Relaxed point defects in SnCd30Se21S11 (Cm)

Each is one defect in a periodic cell, named by the atoms that it adds and removes. Nearby atoms may have rearranged, and its site needn't be the most stable one. Unless it was free, the lattice is the bulk crystal's, which may come from another functional.

One interstitial Ag atom (AgCd30S11Se21Sn, net moment 0.8 μB), relaxed in r2SCAN with the lattice free:
64
Lattice="-8.5536 -8.5629 0.0003 0 -17.1258 0 -17.1159 -17.1258 12.1045" pbc="T T T"
Se -10.686 -25.688 1.54
Se -10.684 -21.397 1.521
Se -6.377 -21.438 1.515
Se -6.403 -17.125 1.479
Se -10.684 -12.853 1.521
Se -6.377 -12.812 1.515
Se -2.177 -8.562 1.513
Se -6.362 -8.562 1.583
Cd -6.407 -19.268 3.028
Cd -6.407 -14.982 3.028
Cd -10.583 -23.494 3.117
Cd -10.749 -19.223 3.071
Cd -10.749 -15.027 3.071
Cd -10.583 -10.756 3.117
Cd -6.389 -23.517 3.151
Cd -6.389 -10.732 3.151
Se -12.797 -27.859 4.565
S -8.503 -23.556 4.58
Se -12.797 -23.517 4.565
Se -8.555 -19.29 4.575
S -12.83 -19.242 4.583
S -12.83 -15.008 4.583
Se -8.555 -14.96 4.575
S -8.503 -10.694 4.58
Cd -17.009 -17.125 5.985
Cd -12.793 -17.125 6.026
Cd -17.087 -30.034 6.071
Cd -17.103 -25.688 6.107
Cd -12.882 -25.688 6.079
Cd -17.087 -21.342 6.071
Cd -12.81 -21.324 6.069
Cd -12.81 -12.926 6.069
S -14.953 -29.983 7.48
S -14.974 -25.688 7.528
Se -10.636 -25.688 7.501
S -14.953 -21.393 7.48
S -10.667 -21.38 7.481
S -14.928 -17.125 7.463
S -10.695 -17.125 7.488
S -10.667 -12.87 7.481
Cd -19.263 -32.026 8.937
Cd -19.259 -27.814 8.929
Cd -14.958 -27.849 8.911
Cd -19.259 -23.562 8.929
Cd -14.958 -23.526 8.911
Cd -19.263 -19.35 8.937
Cd -14.862 -19.26 8.887
Cd -14.862 -14.99 8.887
Se -21.381 -36.407 10.498
Se -21.381 -32.094 10.498
Se -17.059 -32.052 10.482
Se -21.364 -27.806 10.483
Se -17.096 -27.817 10.476
Se -21.364 -23.57 10.483
Se -17.096 -23.559 10.476
Se -17.059 -19.324 10.482
Cd -21.408 -34.251 12.011
Cd -21.369 -29.916 12.017
Ag -21.396 -25.688 12.041
Cd -21.369 -21.46 12.017
Cd -25.648 -38.454 12.101
Cd -25.648 -30.048 12.101
Sn -25.596 -25.688 12.079
Cd -17.172 -25.688 12.079
